Relaxed structures: amorphous Si51B36Y13 oxide

A learned potential made each cell by melting and quenching, and DFT then relaxed it at 0 K.

A cell of the glass, with its volume free (B13O63Si18Y5), relaxed in r2SCAN+rVV10:
99
Lattice="11.0966 0 0 0 11.0966 0 0 0 11.0966" pbc="T T T"
Si 6.167 1.785 0.026
Si 0.834 2.114 0.445
Y 9.134 3.888 0.363
Si 7.009 8.666 0.368
O 0.13 9.341 0.398
O 4.707 2.137 0.632
B 0.694 5.643 0.71
O 1.085 6.944 0.843
O 6.693 0.559 0.942
O 3.871 4.614 0.873
O 8.03 9.758 1.045
O 2.157 2.657 1.131
O 10.636 2.173 1.433
Si 3.694 3.097 1.391
B 7.815 11.069 1.425
O 10.881 5.006 1.49
Si 0.408 8.216 1.519
O 6.233 8.067 1.673
O 10.046 7.731 2.091
O 8.045 4.841 2.168
O 8.691 0.614 2.27
O 1.375 8.75 2.707
Si 9.78 1.665 2.76
B 7.819 3.692 2.838
O 3.999 3.039 2.984
B 9.341 8.477 3.066
O 6.658 3.101 3.203
O 9.03 3.057 3.198
Si 6.692 8.381 3.213
Y 9.887 5.674 3.403
O 8.202 7.717 3.42
O 5.263 5.304 3.451
O 3.195 6.952 3.626
O 9.843 9.536 3.646
Si 5.26 3.714 3.741
O 6.75 9.897 3.698
O 10.789 1.309 3.927
O 2.404 0.426 3.977
O 0.607 6.585 3.957
Si 1.783 7.659 3.991
Si 4.568 6.491 4.302
O 5.612 7.732 4.268
Y 0.599 10.297 4.486
B 3.45 0.18 4.627
O 1.844 8.694 5.195
O 5.169 3.468 5.333
O 4.464 11.019 5.314
O 10.636 4.511 5.357
O 4.333 5.925 5.812
O 9.439 6.457 5.8
Y 6.3 9.871 5.771
Y 10.898 2.353 5.93
B 10.588 5.675 6.055
O 10.673 0.05 6.275
O 7.337 8.123 6.37
B 9.666 10.277 6.446
Si 4.642 4.479 6.5
O 9.863 8.938 6.534
O 8.334 10.788 6.456
O 8.873 2.36 6.707
Si 8.812 7.689 6.739
O 1.73 2.081 6.81
O 0.439 6.185 6.903
O 6.415 1.125 7.1
O 3.286 3.845 7.1
Si 8.05 1.139 7.238
B 2.919 2.497 7.218
O 5.8 4.633 7.613
O 3.866 1.639 7.8
B 1.178 5.777 7.953
O 5.052 10.328 8.136
Si 5.207 0.894 8.198
O 8.905 7.204 8.277
O 2.156 6.608 8.45
O 0.842 4.527 8.489
O 4.749 7.641 8.461
O 8.417 0.783 8.791
B 5.87 5.009 8.928
O 10.501 10.532 9.088
Si 4.816 9.123 9.214
Si 3.318 7.318 9.287
O 6.935 5.692 9.385
B 9.408 0.236 9.486
O 5.767 1.254 9.637
Si 8.324 6.492 9.598
O 3.244 8.927 9.738
B 0.811 4.216 9.805
O 4.871 4.613 9.796
O 9.419 5.461 10.141
O 0.265 3.005 10.258
O 5.928 9.24 10.38
O 3.706 6.504 10.624
O 1.319 5.058 10.721
O 7.975 7.633 10.708
Si 11.001 10.666 10.668
B 4.172 5.238 10.801
O 9.568 0.435 10.853
O 1.095 0.608 11.008
O 7.291 2.914 11.083

A cell of the glass, with its volume free (B13O65Si19Y5), relaxed in r2SCAN+rVV10:
102
Lattice="11.4097 0 0 0 11.4097 0 0 0 11.4097" pbc="T T T"
O 4.073 0.864 0.041
Y 6.555 4.834 0.16
O 4.116 3.523 0.339
O 1.357 6.881 0.302
O 2.281 9.936 0.281
O 6.253 2.375 0.353
O 8.468 2.756 0.486
B 2.919 4.222 0.483
B 7.475 1.789 0.649
Si 4.732 2.105 0.826
Si 0.849 10.304 0.882
O 4.841 8.436 1.01
O 8.739 8.522 1.001
O 7.62 0.545 1.05
O 7.978 5.943 1.272
O 2.225 4.136 1.621
Si 0.467 7.344 1.565
O 0.228 8.966 1.579
O 10.487 6.598 1.697
Y 8.935 10.457 1.714
Si 8.908 7.116 1.772
O 1.043 11.39 2.048
O 4.686 1.707 2.399
O 6.105 4.295 2.411
Si 4.96 8.821 2.536
O 5.024 10.453 2.565
O 1.385 6.949 2.898
O 10.108 0.364 3.087
Si 4.472 0.374 3.25
B 7.047 4.622 3.18
O 6.238 8.251 3.306
Si 0.282 0.512 3.368
O 8.739 7.513 3.384
O 3.672 8.242 3.362
O 0.666 2.094 3.588
Y 1.841 4.415 3.619
O 2.916 0.161 3.787
O 8.114 10.065 3.806
O 7.941 4.842 4.045
Si 2.337 7.677 4.008
Si 7.657 8.511 4.054
O 11.232 4.139 4.388
B 11.21 2.772 4.458
O 1.598 8.842 4.804
O 0.429 11.13 4.807
O 4.854 0.404 4.891
O 2.543 6.372 5.021
B 3.514 0.063 5.056
Y 8.941 0.408 5.104
O 2.916 3.299 5.051
O 10.36 2.164 5.3
O 7.809 2.27 5.478
Y 9.257 4.172 5.648
O 7.443 8.182 5.626
Si 1.404 10.192 5.686
O 2.83 10.92 6.078
O 9.548 6.863 6.346
O 0.326 6.003 6.39
B 7.027 2.681 6.5
Si 2.892 3.277 6.64
Si 1.951 6.145 6.573
O 7.043 4.029 6.822
Si 8.169 7.602 6.949
O 9.166 10.788 6.883
B 10.757 6.793 6.965
O 0.774 9.733 7.085
O 1.711 2.259 7.174
O 2.578 4.81 7.167
O 6.371 1.773 7.278
O 4.263 2.832 7.346
O 2.214 7.492 7.423
O 7.366 6.43 7.696
O 9.294 4.567 7.781
B 5.173 1.973 7.879
O 11.067 7.594 8.032
Si 1.03 8.448 8.042
O 8.501 8.781 7.992
B 9.081 10.033 7.983
Si 7.734 4.869 8.121
Si 1.175 1.996 8.678
O 0.235 0.676 8.815
O 4.945 1.258 9.011
O 0.421 3.333 9.122
O 9.579 10.457 9.22
O 7.177 4.468 9.54
O 1.437 8.915 9.506
O 3.432 10.62 9.481
O 2.415 1.707 9.675
Si 10.525 0.161 9.864
Si 3.7 0.75 9.877
B 11.209 4.181 9.971
O 0.251 5.473 10.161
Si 2.808 9.352 10.266
O 9.71 1.444 10.396
O 3.804 8.113 10.356
O 10.194 3.79 10.789
O 2.462 4.95 10.827
B 1.36 5.765 10.893
B 9.489 2.654 10.994
O 5.1 6.345 11.304
O 11.133 10.885 11.256
B 4.614 7.561 11.358

A cell of the glass, with its volume free (B14O65Si19Y4), relaxed in r2SCAN+rVV10:
102
Lattice="11.34 0 0 0 11.34 0 0 0 11.34" pbc="T T T"
O 1.464 3.7 0.045
O 4.118 4.194 0.194
O 5.855 5.765 0.179
Si 2.939 3.088 0.311
Si 0.135 4.41 0.654
O 7.33 7.578 0.677
B 4.796 5.203 0.824
Si 7.887 9.072 0.969
O 10.506 3.351 1.379
O 9.436 8.979 1.391
O 0.61 5.552 1.685
O 3.008 2.428 1.77
O 4.412 5.622 2.084
O 7.068 9.795 2.137
O 4.912 8.235 2.164
O 2.483 7.352 2.284
O 11.31 8.001 2.377
B 9.972 8.196 2.384
O 8.143 2.748 2.58
Si 1.01 6.799 2.611
Si 9.782 2.707 2.653
Si 3.989 7.033 2.759
O 10.345 1.257 2.984
Si 5.877 9.218 3.033
B 2.735 2.147 3.051
O 9.134 7.595 3.292
O 5.81 1.741 3.411
O 5.013 10.494 3.452
O 3.293 1.065 3.661
O 1.852 2.902 3.788
Si 7.244 2.346 3.898
Si 4.8 0.643 4.022
O 10.065 3.738 3.95
O 1.079 6.297 4.149
O 6.509 8.31 4.193
O 4.105 7.004 4.384
O 8.024 1.312 4.825
O 6.883 3.675 4.787
O 8.13 5.685 4.767
Si 9.021 7.039 4.798
Y 9.94 0.476 4.876
O 10.485 9.745 5.022
B 1.538 2.591 5.078
B 10.554 3.493 5.166
B 0.354 6.177 5.273
O 0.173 2.486 5.377
B 7.413 4.743 5.422
O 10.471 6.781 5.466
B 6.912 8.521 5.541
O 4.95 0.496 5.638
Si 4.42 7.66 5.827
O 8.252 8.009 5.87
O 4.158 9.287 5.901
O 6.77 9.888 5.935
O 2.475 2.382 6.048
O 10.111 4.122 6.305
O 0.783 5.327 6.267
Si 0.036 9.714 6.337
O 5.981 7.587 6.39
O 1.464 9.057 6.447
Si 5.318 10.43 6.353
O 0.353 0.1 6.552
O 7.12 4.881 6.797
O 3.553 6.865 6.935
B 11.078 4.813 7.027
O 9.69 1.49 7.385
B 6.618 3.822 7.58
Si 2.385 2.418 7.679
O 10.485 9.446 7.701
Si 11.228 1.089 7.782
O 7.338 2.686 7.816
O 5.03 10.526 7.918
O 0.796 2.403 8.012
Y 2.709 9.831 8.029
O 5.387 3.915 8.129
Y 7.603 7.256 8.067
O 3.048 3.761 8.24
O 10.999 5.005 8.338
B 3.826 6.935 8.301
O 2.966 1.031 8.368
B 4.186 4.495 8.414
Si 8.616 2.018 8.531
O 7.541 9.461 8.641
O 4.101 5.759 8.932
O 3.877 8.151 8.914
O 11.29 0.226 9.127
O 8.634 5.772 9.136
Si 11.098 9.917 9.169
O 8.253 0.649 9.36
O 9.342 3.163 9.417
Si 9.819 4.749 9.444
O 1.171 9.299 9.454
Si 8.348 10.385 9.677
B 3.35 0.85 9.758
Y 5.435 9.535 9.763
O 6.322 7.432 9.89
O 9.785 9.781 10.109
O 3.737 10.961 10.112
O 3.251 1.959 10.543
O 10.573 5.06 10.834
B 6.503 6.9 11.135
O 7.476 10.093 11.065

A cell of the glass, with its volume free (B13O65Si19Y5), relaxed in r2SCAN+rVV10:
102
Lattice="11.38 0 0 0 11.38 0 0 0 11.38" pbc="T T T"
O 10.066 4.853 0.016
O 7.922 9.293 0.233
Si 7.224 7.808 0.331
O 5.243 2.046 0.584
Si 10.605 3.357 0.581
O 9.225 2.561 0.68
O 4.014 5.168 1.131
O 10.316 7.25 1.322
O 10.504 9.952 1.445
O 1.809 5.886 1.565
Y 8.687 11.072 1.612
B 2.808 4.951 1.69
O 6.822 7.502 1.849
O 11.369 3.729 1.944
O 1.223 8.203 1.916
Si 11.019 8.565 2.022
Si 5.808 2.105 2.085
O 6.916 3.37 2.251
B 1.838 7.04 2.322
O 2.66 3.743 2.352
O 6.65 0.814 2.484
O 4.578 2.434 3.08
Si 6.54 8.456 3.136
O 7.538 9.722 3.133
B 0.306 3.243 3.164
O 4.972 8.847 3.16
B 3.43 3.128 3.298
O 0.047 1.907 3.483
O 2.483 6.955 3.516
O 10.555 8.437 3.575
Si 7.68 3.557 3.707
O 9.177 0.444 3.791
O 9.196 3.062 3.824
O 7.7 5.13 3.99
O 0.76 4.035 4.19
B 4.395 9.646 4.164
Si 10.019 1.705 4.268
Y 7.027 0.019 4.519
O 6.817 7.562 4.477
O 3.079 9.417 4.462
O 2.985 3.172 4.6
O 6.87 2.616 4.804
Si 2.47 7.946 4.829
B 11.048 8.622 4.816
O 5.15 10.568 4.792
B 1.755 3.65 5.033
Si 6.947 6.09 5.045
O 0.907 8.24 5.237
O 5.53 5.327 5.38
O 10.225 9.213 5.757
O 10.234 1.751 5.897
O 3.277 7.249 5.991
B 6.604 2.34 6.153
O 1.602 3.65 6.388
O 7.798 6.094 6.439
O 6.99 1.133 6.626
Si 5.183 4.656 6.808
O 5.926 3.218 6.946
B 2.737 3.471 7.129
B 10.521 8.949 7.067
O 3.622 4.541 7.186
Si 10.14 1.956 7.478
O 10.252 7.71 7.557
O 3.046 2.311 7.757
O 9.158 3.214 7.86
O 11.034 9.97 7.853
O 5.737 5.657 7.969
Si 7.281 6.218 7.974
O 10.522 5.165 8.125
Y 3.317 7.082 8.123
O 9.387 0.65 8.207
B 9.353 4.533 8.225
O 0.154 2.11 8.275
O 1.246 6.792 8.296
O 4.717 8.726 8.444
Si 11.09 6.688 8.504
O 7.249 7.711 8.507
O 8.232 5.158 8.816
Y 7.099 0.83 8.902
B 3.267 1.698 8.949
Si 10.255 10.781 9.002
Si 6.059 8.619 9.234
O 4.582 1.394 9.381
O 6.816 10.07 9.464
O 9.201 9.798 9.66
O 2.237 1.374 9.77
Si 0.634 1.612 9.761
O 11.268 0.188 9.993
O 6.695 2.706 9.955
O 10.656 7.01 10.043
O 3.687 6.313 10.075
O 4.107 3.752 10.27
Si 5.144 2.552 10.439
B 8.032 10.168 10.424
O 5.97 7.944 10.72
O 8.051 0.161 10.829
O 0.26 2.714 10.879
Si 4.452 5.265 10.942
O 6.052 5.227 11.06
Y 7.79 4.186 11.248
O 8.295 6.619 11.263
Si 9.943 6.507 11.362

A cell of the glass, with its volume free (B13O63Si18Y5), relaxed in r2SCAN+rVV10:
99
Lattice="11.1285 0 0 0 11.1285 0 0 0 11.1285" pbc="T T T"
Si 4.108 6.393 0.051
O 2.475 6.559 0.086
O 10.054 0.654 0.239
O 1.206 1.117 0.244
B 8.778 0.291 0.305
O 0.301 5.337 0.378
O 8.275 10.413 1.112
Si 1.334 6.158 1.268
O 5.025 10.094 1.273
O 4.803 6.78 1.43
O 3.248 0.851 1.721
Si 1.758 1.414 1.776
O 0.774 7.56 1.823
O 1.846 2.922 2.293
Si 4.454 11.112 2.362
O 2.107 5.419 2.478
O 10.049 9.089 2.581
O 0.668 0.663 2.71
Si 8.873 10.156 2.676
O 5.689 0.944 2.867
Si 4.783 7.122 3
O 9.466 0.449 3.142
O 6.059 8.065 3.235
Si 0.164 8.209 3.177
Si 1.813 4.104 3.411
O 3.406 7.847 3.394
B 10.751 0.702 3.567
O 7.683 9.665 3.601
O 3.766 10.385 3.638
O 1.27 9.266 3.774
O 4.89 5.82 3.939
B 5.693 1.678 4.04
B 7.068 8.504 4.015
Si 2.845 9.173 4.122
O 0.44 4.179 4.204
O 10.827 7.182 4.291
O 6.74 2.362 4.512
O 3.066 4.054 4.493
O 4.456 1.665 4.692
O 10.968 0.964 4.889
Si 4.022 5.185 5.144
O 8.142 5.579 5.094
O 7.464 7.921 5.169
Y 10.522 5.471 5.504
B 8.114 6.829 5.682
O 3.025 9.119 5.718
B 3.982 1.415 5.915
O 3.112 6.273 5.946
Y 7.329 3.731 5.966
B 10.648 0.443 6.082
O 2.647 1.132 6.065
O 5.21 4.683 6.188
O 9.609 10.681 6.348
O 9.481 3.645 6.72
O 8.893 6.988 6.803
B 2.14 6.525 6.883
O 4.787 1.422 7.025
O 1.019 5.795 7.084
O 0.302 0.769 7.166
Si 3.082 9.009 7.308
Si 1.895 0.67 7.418
B 9.908 9.915 7.431
B 5.405 5.222 7.589
O 5.798 6.608 7.616
O 0.014 9.287 7.603
O 2.301 7.624 7.754
O 4.588 8.897 7.852
O 2.423 10.36 7.926
O 6.581 4.411 8.113
Si 9.996 3.629 8.241
O 6.944 1.668 8.296
O 4.188 4.966 8.307
Si 5.322 1.378 8.536
O 0.478 3.439 8.456
O 2.175 1.732 8.619
Si 5.438 7.784 8.665
O 9.247 9.777 8.688
B 1.649 2.931 8.911
O 9.795 5.1 8.903
Y 8.539 7.066 8.903
O 9.385 2.342 9.038
Si 10.784 9.23 9.226
O 6.775 8.486 9.27
O 5.174 0.062 9.391
O 4.722 2.603 9.43
Si 7.879 2.11 9.535
B 7.034 4.615 9.473
Y 0.741 5.787 9.481
Si 3.997 4.007 9.582
O 2.355 3.85 9.67
O 10.645 7.722 9.726
O 7.169 5.828 9.967
O 4.567 7.368 9.981
O 7.35 3.473 10.196
O 0.371 10.316 10.184
O 7.807 0.865 10.632
Y 6.26 10.09 10.756
O 4.439 4.821 10.9
B 0.194 0.311 10.975

A cell of the glass, with its volume free (B13O65Si19Y5), relaxed in r2SCAN+rVV10:
102
Lattice="11.0616 0 0 0 11.0616 0 0 0 11.0616" pbc="T T T"
Y 10.857 6.676 0.01
Si 3.051 8.344 0.058
O 4.048 7.099 0.206
O 7.216 8.926 0.187
O 9.109 10.92 0.487
O 8.712 5.877 0.621
O 9.879 8.535 0.571
Y 0.544 10.068 0.583
O 6.644 5.277 0.973
Si 8.583 9.404 0.961
O 1.142 0.99 1.067
B 0.971 4.061 1.058
Si 5.292 1.677 1.191
O 0.923 5.383 1.272
O 2.944 9.452 1.287
Y 4.236 5.139 1.494
O 6.869 1.257 1.553
O 4.792 3.117 1.63
B 7.759 5.765 1.636
O 4.413 0.472 1.84
B 1.006 1.769 2.115
O 0.992 3.165 2.114
O 8.282 9.316 2.542
Si 3.749 10.238 2.473
O 0.258 9.941 2.65
B 7.179 1.028 2.853
O 7.899 6.15 2.915
O 3.078 7.204 3.117
O 4.826 9.193 3.125
O 8.346 0.461 3.313
O 2.868 4.867 3.263
O 5.615 6.684 3.268
O 0.889 1.356 3.466
B 8.631 10.197 3.553
O 2.692 10.565 3.64
O 10.236 4.553 3.695
B 2.424 6.089 3.663
Si 1.083 10.776 3.736
O 6.243 1.437 3.787
B 6.914 6.587 3.761
Si 4.462 7.76 3.78
O 7.755 3.529 4.239
Y 1.091 3.771 4.367
O 1.405 6.125 4.563
O 9.13 9.766 4.738
Si 9.153 4.195 4.763
Si 6.817 2.394 4.946
O 7.203 6.958 5.024
O 0.58 10.354 5.207
O 10.724 7.726 5.298
O 4.33 7.675 5.36
Si 10.456 9.293 5.559
O 9.924 3.022 5.689
O 5.633 3.104 5.749
B 0.832 6.953 5.68
O 7.763 1.49 5.912
O 8.767 5.346 5.851
B 8.153 6.54 5.938
O 2.191 3.124 6.06
O 1.798 7.873 6.196
Si 3.329 7.857 6.644
Si 9.091 2.017 6.657
O 0.451 5.829 6.669
O 8.383 7.383 6.989
O 10.04 0.812 7.096
O 10.204 9.528 7.199
B 2.621 3.429 7.267
Si 5.475 3.553 7.299
O 3.8 9.29 7.269
O 3.906 3.859 7.587
O 6.193 4.897 7.749
O 3.569 6.753 7.757
B 10.101 10.733 7.832
O 8.511 2.83 7.916
B 9.032 7.676 8.134
O 5.892 2.287 8.22
Si 11.049 5.721 8.174
O 1.797 3.415 8.396
O 10.167 7.049 8.662
Si 4.513 9.488 8.687
O 5.218 10.905 8.656
O 10.14 4.535 8.841
O 5.68 8.348 9.03
O 8.385 8.515 9.016
Y 4.84 5.896 9.088
O 10.054 10.834 9.221
Si 5.977 1.109 9.276
Si 8.991 3.487 9.291
O 1.178 5.729 9.336
O 7.514 0.608 9.527
Si 1.976 4.29 9.743
Si 7.071 8.118 9.848
O 3.445 9.329 9.877
O 6.999 6.493 9.994
Si 8.998 0.679 10.133
O 7.815 4.233 10.094
O 9.49 2.223 10.223
O 3.427 4.641 10.359
O 5.258 1.531 10.641
B 7.555 5.411 10.786
O 1.072 3.534 10.856
O 1.448 8.092 10.961
